Relaxed crystal structures

La5Sn2Sb2 (Cmce), relaxed in r2SCAN+rVV10:
{"group": "Cmce", "cell": {"a": 16.19, "b": 8.537, "c": 8.611}, "sites": [["La", "4a", 0, 0, 0], ["La", "16g", 0.1374, 0.1727, 0.3312], ["Sn", "8f", 0, 0.1276, 0.6279], ["Sb", "8d", 0.2029, 0, 0]]}

Sc2Si (Pnma), relaxed in r2SCAN+rVV10:
{"group": "Pnma", "cell": {"a": 7.099, "b": 4.082, "c": 8.407}, "sites": [["Sc", "4c", 0.0356, 0.25, 0.1687], ["Sc", "4c", 0.1395, 0.25, 0.5633], ["Si", "4c", 0.2476, 0.25, 0.8716]]}

Sc2CSb (P63/mmc), relaxed in r2SCAN+rVV10:
{"group": "P6_3/mmc", "cell": {"a": 3.412, "c": 14.157}, "sites": [["Sc", "4f", "1/3", "2/3", 0.5843], ["C", "2a", 0, 0, 0], ["Sb", "2c", "1/3", "2/3", 0.25]]}

Y5Ge6 (Cmmm), relaxed in r2SCAN+rVV10:
{"group": "Cmmm", "cell": {"a": 3.96, "b": 28.935, "c": 4.243}, "sites": [["Y", "2a", 0, 0, 0], ["Y", "4i", 0, 0.3854, 0], ["Y", "4j", 0, 0.1992, 0.5], ["Ge", "4i", 0, 0.2814, 0], ["Ge", "4j", 0, 0.0997, 0.5], ["Ge", "4j", 0, 0.4581, 0.5]]}

Y5Ge6 (Cmcm), relaxed in r2SCAN+rVV10:
{"group": "Cmcm", "cell": {"a": 4.129, "b": 10.663, "c": 22.108}, "sites": [["Y", "8f", 0, 0.3279, 0.0624], ["Y", "8f", 0, 0.0462, 0.1571], ["Y", "4c", 0, 0.3282, 0.25], ["Ge", "4a", 0, 0, 0], ["Ge", "8f", 0, 0.6191, 0.0685], ["Ge", "8f", 0, 0.7711, 0.16], ["Ge", "4c", 0, 0.6009, 0.25]]}

Y5Sn2Bi2 (Cmce), relaxed in r2SCAN+rVV10:
{"group": "Cmce", "cell": {"a": 15.506, "b": 8.196, "c": 8.218}, "sites": [["Y", "4a", 0, 0, 0], ["Y", "16g", 0.1319, 0.164, 0.3367], ["Sn", "8f", 0, 0.1381, 0.6374], ["Bi", "8d", 0.2039, 0, 0]]}
